Relaxed point defects in Ho3AlC3 (Pmma)

Each is one defect in a periodic cell, named by the atoms that it adds and removes. Nearby atoms may have rearranged, and its site needn't be the most stable one. Unless it was free, the lattice is the bulk crystal's, which may come from another functional.

One Al vacancy (Al7C24Ho24), relaxed in r2SCAN+rVV10:
55
Lattice="6.9378 -7.0429 0 6.9378 7.0429 0 0 0 9.9074" pbc="T T T"
Ho 1.734 0 0.311
Ho 8.672 -3.534 0.44
Ho 8.672 0 0.414
Ho 8.672 3.534 0.44
C 6.849 -5.279 0.669
C 3.557 -1.764 0.669
C 6.878 -1.773 0.657
C 10.466 -1.773 0.657
C 3.557 1.764 0.669
C 6.878 1.773 0.657
C 10.466 1.773 0.657
C 6.849 5.279 0.669
C 1.734 0 2.712
C 8.672 -3.535 2.896
C 8.672 0 2.882
C 8.672 3.535 2.896
Ho 7.048 -5.355 2.988
Ho 6.995 -1.763 2.974
Ho 10.35 -1.763 2.974
Ho 3.358 -1.688 2.988
Ho 3.358 1.688 2.988
Ho 6.995 1.763 2.974
Ho 10.35 1.763 2.974
Ho 7.048 5.355 2.988
Al 8.672 -3.452 4.902
Al 8.672 0 4.894
Al 8.672 3.452 4.902
Al 5.203 -3.521 5.015
Al 5.286 0 5.016
Al 12.059 0 5.016
Al 5.203 3.521 5.015
Ho 6.864 -5.285 6.947
Ho 3.543 -1.758 6.947
Ho 6.889 -1.767 6.942
Ho 10.455 -1.767 6.942
Ho 3.543 1.758 6.947
Ho 6.889 1.767 6.942
Ho 10.455 1.767 6.942
Ho 6.864 5.285 6.947
C 5.203 -3.521 7.03
C 5.198 0 7.023
C 12.146 0 7.023
C 5.203 3.521 7.03
C 6.982 -5.274 9.263
C 3.425 -1.768 9.263
C 7.013 -1.76 9.254
C 10.332 -1.76 9.254
C 3.425 1.768 9.263
C 7.013 1.76 9.254
C 10.332 1.76 9.254
C 6.982 5.274 9.263
Ho 5.203 -3.521 9.506
Ho 5.211 0 9.487
Ho 12.133 0 9.487
Ho 5.203 3.521 9.506
